Relaxed crystal structures

Ti3TaC4 (P4/mmm), relaxed in r2SCAN:
{"group": "P4/mmm", "cell": {"a": 3.091, "c": 8.716}, "sites": [["Ta", "1a", 0, 0, 0], ["C", "1c", 0.5, 0.5, 0], ["Ti", "2h", 0.5, 0.5, 0.2564], ["C", "2g", 0, 0, 0.2522], ["Ti", "1b", 0, 0, 0.5], ["C", "1d", 0.5, 0.5, 0.5]]}

Ta3Be16C10 (P4/mmm), relaxed in r2SCAN:
{"group": "P4/mmm", "cell": {"a": 3.031, "c": 24.151}, "sites": [["Ta", "1a", 0, 0, 0], ["C", "1c", 0.5, 0.5, 0], ["Ta", "2h", 0.5, 0.5, 0.093], ["C", "2g", 0, 0, 0.1409], ["Be", "4i", 0, 0.5, 0.186], ["C", "2h", 0.5, 0.5, 0.2321], ["Be", "4i", 0, 0.5, 0.2762], ["C", "2g", 0, 0, 0.3211], ["Be", "4i", 0, 0.5, 0.3658], ["C", "2h", 0.5, 0.5, 0.4105], ["Be", "4i", 0, 0.5, 0.4553], ["C", "1b", 0, 0, 0.5]]}

TaV2Be16C10 (P4/mmm), relaxed in r2SCAN:
{"group": "P4/mmm", "cell": {"a": 3.059, "c": 22.921}, "sites": [["Ta", "1a", 0, 0, 0], ["C", "1c", 0.5, 0.5, 0], ["V", "2h", 0.5, 0.5, 0.0854], ["C", "2g", 0, 0, 0.1203], ["Be", "4i", 0, 0.5, 0.1691], ["C", "2h", 0.5, 0.5, 0.2179], ["Be", "4i", 0, 0.5, 0.2643], ["C", "2g", 0, 0, 0.3115], ["Be", "4i", 0, 0.5, 0.3586], ["C", "2h", 0.5, 0.5, 0.4057], ["Be", "4i", 0, 0.5, 0.4529], ["C", "1b", 0, 0, 0.5]]}

Ta3Be12C10 (P4/mmm), relaxed in r2SCAN:
{"group": "P4/mmm", "cell": {"a": 3.109, "c": 20.418}, "sites": [["Ta", "1a", 0, 0, 0], ["C", "1c", 0.5, 0.5, 0], ["Ta", "2h", 0.5, 0.5, 0.1021], ["C", "2g", 0, 0, 0.111], ["C", "2g", 0, 0, 0.1865], ["Be", "4i", 0, 0.5, 0.2346], ["C", "2h", 0.5, 0.5, 0.2888], ["Be", "4i", 0, 0.5, 0.3413], ["C", "2g", 0, 0, 0.3943], ["Be", "4i", 0, 0.5, 0.4471], ["C", "1d", 0.5, 0.5, 0.5]]}

Ta3Be12C10 (Pmm2), relaxed in r2SCAN:
{"group": "Pmm2", "cell": {"a": 3.089, "b": 20.162, "c": 3.155}, "sites": [["Ta", "1a", 0, 0, 0], ["C", "1c", 0.5, 0, 0.5], ["Ta", "2h", 0.5, 0.105, 0.4559], ["C", "2g", 0, 0.1155, -0.0402], ["C", "2g", 0, 0.1831, 0.1963], ["Be", "2g", 0, 0.2306, 0.7052], ["Be", "2h", 0.5, 0.2327, 0.2074], ["C", "2h", 0.5, 0.286, 0.6915], ["Be", "2g", 0, 0.3388, 0.6899], ["Be", "2h", 0.5, 0.3398, 0.1894], ["C", "2g", 0, 0.3929, 0.1902], ["Be", "2g", 0, 0.4466, 0.6903], ["Be", "2h", 0.5, 0.4463, 0.1903], ["C", "1d", 0.5, 0.5, 0.6902]]}

Ta3Cr2Be12C10 (P4/mmm), relaxed in r2SCAN:
{"group": "P4/mmm", "cell": {"a": 3.08, "c": 23.064}, "sites": [["Ta", "1a", 0, 0, 0], ["C", "1c", 0.5, 0.5, 0], ["Ta", "2h", 0.5, 0.5, 0.0973], ["C", "2g", 0, 0, 0.0959], ["Cr", "2g", 0, 0, 0.183], ["C", "2h", 0.5, 0.5, 0.2159], ["Be", "4i", 0, 0.5, 0.2649], ["C", "2g", 0, 0, 0.3133], ["Be", "4i", 0, 0.5, 0.3595], ["C", "2h", 0.5, 0.5, 0.4063], ["Be", "4i", 0, 0.5, 0.4532], ["C", "1b", 0, 0, 0.5]]}

Mg2Ta3Be12C10 (P4/mmm), relaxed in PBEsol:
{"group": "P4/mmm", "cell": {"a": 3.094, "c": 23.415}, "sites": [["Ta", "1a", 0, 0, 0], ["C", "1c", 0.5, 0.5, 0], ["Ta", "2h", 0.5, 0.5, 0.0904], ["C", "2g", 0, 0, 0.0972], ["Mg", "2g", 0, 0, 0.1888], ["C", "2h", 0.5, 0.5, 0.2251], ["Be", "4i", 0, 0.5, 0.2695], ["C", "2g", 0, 0, 0.3169], ["Be", "4i", 0, 0.5, 0.3619], ["C", "2h", 0.5, 0.5, 0.4082], ["Be", "4i", 0, 0.5, 0.454], ["C", "1b", 0, 0, 0.5]]}

Mg2Ta9Be36C28 (P4/mmm), relaxed in r2SCAN:
{"group": "P4/mmm", "cell": {"a": 3.102, "c": 62.877}, "sites": [["Ta", "1a", 0, 0, 0], ["C", "1c", 0.5, 0.5, 0], ["Ta", "2h", 0.5, 0.5, 0.035], ["C", "2g", 0, 0, 0.0361], ["Ta", "2g", 0, 0, 0.0721], ["C", "2h", 0.5, 0.5, 0.071], ["Ta", "2h", 0.5, 0.5, 0.107], ["C", "2g", 0, 0, 0.1072], ["Ta", "2g", 0, 0, 0.141], ["C", "2h", 0.5, 0.5, 0.1434], ["Mg", "2h", 0.5, 0.5, 0.1778], ["C", "2g", 0, 0, 0.1913], ["Be", "4i", 0, 0.5, 0.2078], ["C", "2h", 0.5, 0.5, 0.2255], ["Be", "4i", 0, 0.5, 0.2423], ["C", "2g", 0, 0, 0.2596], ["Be", "4i", 0, 0.5, 0.2767], ["C", "2h", 0.5, 0.5, 0.294], ["Be", "4i", 0, 0.5, 0.311], ["C", "2g", 0, 0, 0.3283], ["Be", "4i", 0, 0.5, 0.3454], ["C", "2h", 0.5, 0.5, 0.3626], ["Be", "4i", 0, 0.5, 0.3798], ["C", "2g", 0, 0, 0.397], ["Be", "4i", 0, 0.5, 0.4141], ["C", "2h", 0.5, 0.5, 0.4313], ["Be", "4i", 0, 0.5, 0.4485], ["C", "2g", 0, 0, 0.4657], ["Be", "4i", 0, 0.5, 0.4828], ["C", "1d", 0.5, 0.5, 0.5]]}

Mg2Ta8V3Be36C30 (P4/mmm), relaxed in r2SCAN:
{"group": "P4/mmm", "cell": {"a": 3.083, "c": 67.202}, "sites": [["V", "1a", 0, 0, 0], ["C", "1c", 0.5, 0.5, 0], ["Ta", "2h", 0.5, 0.5, 0.0318], ["C", "2g", 0, 0, 0.0323], ["Ta", "2g", 0, 0, 0.0659], ["C", "2h", 0.5, 0.5, 0.0659], ["Ta", "2h", 0.5, 0.5, 0.0993], ["C", "2g", 0, 0, 0.0996], ["Ta", "2g", 0, 0, 0.1338], ["C", "2h", 0.5, 0.5, 0.133], ["V", "2h", 0.5, 0.5, 0.1642], ["C", "2g", 0, 0, 0.1657], ["Mg", "2g", 0, 0, 0.1975], ["C", "2h", 0.5, 0.5, 0.2113], ["Be", "4i", 0, 0.5, 0.2264], ["C", "2g", 0, 0, 0.2433], ["Be", "4i", 0, 0.5, 0.2588], ["C", "2h", 0.5, 0.5, 0.2751], ["Be", "4i", 0, 0.5, 0.291], ["C", "2g", 0, 0, 0.3072], ["Be", "4i", 0, 0.5, 0.3232], ["C", "2h", 0.5, 0.5, 0.3393], ["Be", "4i", 0, 0.5, 0.3553], ["C", "2g", 0, 0, 0.3714], ["Be", "4i", 0, 0.5, 0.3875], ["C", "2h", 0.5, 0.5, 0.4036], ["Be", "4i", 0, 0.5, 0.4196], ["C", "2g", 0, 0, 0.4357], ["Be", "4i", 0, 0.5, 0.4518], ["C", "2h", 0.5, 0.5, 0.4679], ["Be", "4i", 0, 0.5, 0.4839], ["C", "1b", 0, 0, 0.5]]}

Mg2Ta8V3Be36C30 (P4/mmm), relaxed in PBEsol:
{"group": "P4/mmm", "cell": {"a": 3.071, "c": 66.9}, "sites": [["V", "1a", 0, 0, 0], ["C", "1c", 0.5, 0.5, 0], ["Ta", "2h", 0.5, 0.5, 0.0319], ["C", "2g", 0, 0, 0.0316], ["Ta", "2g", 0, 0, 0.0651], ["C", "2h", 0.5, 0.5, 0.0657], ["Ta", "2h", 0.5, 0.5, 0.099], ["C", "2g", 0, 0, 0.0988], ["Ta", "2g", 0, 0, 0.1326], ["C", "2h", 0.5, 0.5, 0.1325], ["V", "2h", 0.5, 0.5, 0.1627], ["C", "2g", 0, 0, 0.1648], ["Mg", "2g", 0, 0, 0.1967], ["C", "2h", 0.5, 0.5, 0.2108], ["Be", "4i", 0, 0.5, 0.2259], ["C", "2g", 0, 0, 0.2428], ["Be", "4i", 0, 0.5, 0.2583], ["C", "2h", 0.5, 0.5, 0.2747], ["Be", "4i", 0, 0.5, 0.2906], ["C", "2g", 0, 0, 0.3069], ["Be", "4i", 0, 0.5, 0.3229], ["C", "2h", 0.5, 0.5, 0.339], ["Be", "4i", 0, 0.5, 0.3551], ["C", "2g", 0, 0, 0.3712], ["Be", "4i", 0, 0.5, 0.3873], ["C", "2h", 0.5, 0.5, 0.4034], ["Be", "4i", 0, 0.5, 0.4195], ["C", "2g", 0, 0, 0.4356], ["Be", "4i", 0, 0.5, 0.4517], ["C", "2h", 0.5, 0.5, 0.4678], ["Be", "4i", 0, 0.5, 0.4839], ["C", "1b", 0, 0, 0.5]]}

Mg2Ta8VBe36C28 (P4/mmm), relaxed in r2SCAN:
{"group": "P4/mmm", "cell": {"a": 3.094, "c": 62.796}, "sites": [["V", "1a", 0, 0, 0], ["C", "1c", 0.5, 0.5, 0], ["Ta", "2h", 0.5, 0.5, 0.0334], ["C", "2g", 0, 0, 0.0349], ["Ta", "2g", 0, 0, 0.0712], ["C", "2h", 0.5, 0.5, 0.0702], ["Ta", "2h", 0.5, 0.5, 0.1062], ["C", "2g", 0, 0, 0.1062], ["Ta", "2g", 0, 0, 0.1402], ["C", "2h", 0.5, 0.5, 0.1428], ["Mg", "2h", 0.5, 0.5, 0.1772], ["C", "2g", 0, 0, 0.1909], ["Be", "4i", 0, 0.5, 0.2074], ["C", "2h", 0.5, 0.5, 0.2252], ["Be", "4i", 0, 0.5, 0.2419], ["C", "2g", 0, 0, 0.2593], ["Be", "4i", 0, 0.5, 0.2764], ["C", "2h", 0.5, 0.5, 0.2937], ["Be", "4i", 0, 0.5, 0.3108], ["C", "2g", 0, 0, 0.3281], ["Be", "4i", 0, 0.5, 0.3452], ["C", "2h", 0.5, 0.5, 0.3624], ["Be", "4i", 0, 0.5, 0.3796], ["C", "2g", 0, 0, 0.3968], ["Be", "4i", 0, 0.5, 0.414], ["C", "2h", 0.5, 0.5, 0.4312], ["Be", "4i", 0, 0.5, 0.4484], ["C", "2g", 0, 0, 0.4656], ["Be", "4i", 0, 0.5, 0.4828], ["C", "1d", 0.5, 0.5, 0.5]]}

Mg2Ta7V2Be32C26 (P4/mmm), relaxed in r2SCAN:
{"group": "P4/mmm", "cell": {"a": 3.088, "c": 58.431}, "sites": [["Ta", "1a", 0, 0, 0], ["C", "1c", 0.5, 0.5, 0], ["Ta", "2h", 0.5, 0.5, 0.0378], ["C", "2g", 0, 0, 0.0389], ["Ta", "2g", 0, 0, 0.0783], ["C", "2h", 0.5, 0.5, 0.0769], ["V", "2h", 0.5, 0.5, 0.1141], ["C", "2g", 0, 0, 0.1145], ["Ta", "2g", 0, 0, 0.1494], ["C", "2h", 0.5, 0.5, 0.152], ["Mg", "2h", 0.5, 0.5, 0.1897], ["C", "2g", 0, 0, 0.2048], ["Be", "4i", 0, 0.5, 0.2224], ["C", "2h", 0.5, 0.5, 0.2416], ["Be", "4i", 0, 0.5, 0.2596], ["C", "2g", 0, 0, 0.2783], ["Be", "4i", 0, 0.5, 0.2966], ["C", "2h", 0.5, 0.5, 0.3152], ["Be", "4i", 0, 0.5, 0.3336], ["C", "2g", 0, 0, 0.3522], ["Be", "4i", 0, 0.5, 0.3706], ["C", "2h", 0.5, 0.5, 0.3891], ["Be", "4i", 0, 0.5, 0.4076], ["C", "2g", 0, 0, 0.4261], ["Be", "4i", 0, 0.5, 0.4445], ["C", "2h", 0.5, 0.5, 0.463], ["Be", "4i", 0, 0.5, 0.4815], ["C", "1b", 0, 0, 0.5]]}

Mg2Ta7V2Be32C26 (P4/mmm), relaxed in PBEsol:
{"group": "P4/mmm", "cell": {"a": 3.076, "c": 58.152}, "sites": [["Ta", "1a", 0, 0, 0], ["C", "1c", 0.5, 0.5, 0], ["Ta", "2h", 0.5, 0.5, 0.0379], ["C", "2g", 0, 0, 0.0388], ["Ta", "2g", 0, 0, 0.0778], ["C", "2h", 0.5, 0.5, 0.0767], ["V", "2h", 0.5, 0.5, 0.1135], ["C", "2g", 0, 0, 0.114], ["Ta", "2g", 0, 0, 0.149], ["C", "2h", 0.5, 0.5, 0.1512], ["Mg", "2h", 0.5, 0.5, 0.1888], ["C", "2g", 0, 0, 0.2042], ["Be", "4i", 0, 0.5, 0.2219], ["C", "2h", 0.5, 0.5, 0.2411], ["Be", "4i", 0, 0.5, 0.2591], ["C", "2g", 0, 0, 0.2779], ["Be", "4i", 0, 0.5, 0.2962], ["C", "2h", 0.5, 0.5, 0.3148], ["Be", "4i", 0, 0.5, 0.3333], ["C", "2g", 0, 0, 0.3519], ["Be", "4i", 0, 0.5, 0.3703], ["C", "2h", 0.5, 0.5, 0.3889], ["Be", "4i", 0, 0.5, 0.4074], ["C", "2g", 0, 0, 0.4259], ["Be", "4i", 0, 0.5, 0.4444], ["C", "2h", 0.5, 0.5, 0.463], ["Be", "4i", 0, 0.5, 0.4815], ["C", "1b", 0, 0, 0.5]]}

Mg2Ta7V2Be32C26 (R3m), relaxed in r2SCAN:
{"group": "R3m", "cell": {"a": 3.092, "c": 203.678}, "sites": [["C", "3a", 0, 0, 0], ["C", "3a", 0, 0, 0.6787], ["C", "3a", 0, 0, 0.3576], ["C", "3a", 0, 0, 0.0364], ["C", "3a", 0, 0, 0.7153], ["C", "3a", 0, 0, 0.3942], ["C", "3a", 0, 0, 0.0731], ["C", "3a", 0, 0, 0.7519], ["C", "3a", 0, 0, 0.4308], ["C", "3a", 0, 0, 0.1097], ["C", "3a", 0, 0, 0.7886], ["C", "3a", 0, 0, 0.4675], ["C", "3a", 0, 0, 0.1463], ["C", "3a", 0, 0, 0.8252], ["C", "3a", 0, 0, 0.5041], ["C", "3a", 0, 0, 0.183], ["C", "3a", 0, 0, 0.8617], ["Be", "3a", 0, 0, 0.009], ["Be", "3a", 0, 0, 0.6694], ["Be", "3a", 0, 0, 0.6878], ["Be", "3a", 0, 0, 0.3484], ["Be", "3a", 0, 0, 0.3667], ["Be", "3a", 0, 0, 0.0273], ["Be", "3a", 0, 0, 0.0456], ["Be", "3a", 0, 0, 0.7062], ["Be", "3a", 0, 0, 0.7245], ["Be", "3a", 0, 0, 0.3851], ["Be", "3a", 0, 0, 0.4034], ["Be", "3a", 0, 0, 0.0639], ["Be", "3a", 0, 0, 0.0822], ["Be", "3a", 0, 0, 0.7428], ["Be", "3a", 0, 0, 0.7611], ["Be", "3a", 0, 0, 0.4217], ["Be", "3a", 0, 0, 0.44], ["Be", "3a", 0, 0, 0.1006], ["Be", "3a", 0, 0, 0.1189], ["Be", "3a", 0, 0, 0.7794], ["Be", "3a", 0, 0, 0.7977], ["Be", "3a", 0, 0, 0.4583], ["Be", "3a", 0, 0, 0.4766], ["Be", "3a", 0, 0, 0.1372], ["Be", "3a", 0, 0, 0.1555], ["Be", "3a", 0, 0, 0.8161], ["Be", "3a", 0, 0, 0.8344], ["Be", "3a", 0, 0, 0.495], ["Be", "3a", 0, 0, 0.5133], ["Be", "3a", 0, 0, 0.1738], ["Be", "3a", 0, 0, 0.1923], ["Be", "3a", 0, 0, 0.8527], ["Ta", "3a", 0, 0, 0.5355], ["C", "3a", 0, 0, 0.2076], ["Mg", "3a", 0, 0, 0.8814], ["C", "3a", 0, 0, 0.5552], ["Ta", "3a", 0, 0, 0.2275], ["C", "3a", 0, 0, 0.9009], ["Ta", "3a", 0, 0, 0.574], ["C", "3a", 0, 0, 0.2473], ["V", "3a", 0, 0, 0.9188], ["V", "3a", 0, 0, 0.5966], ["C", "3a", 0, 0, 0.2681], ["Ta", "3a", 0, 0, 0.9413], ["C", "3a", 0, 0, 0.6144], ["Ta", "3a", 0, 0, 0.2879], ["C", "3a", 0, 0, 0.9601], ["Mg", "3a", 0, 0, 0.634], ["C", "3a", 0, 0, 0.3077], ["Ta", "3a", 0, 0, 0.9801], ["C", "3a", 0, 0, 0.6535], ["Ta", "3a", 0, 0, 0.3264]]}
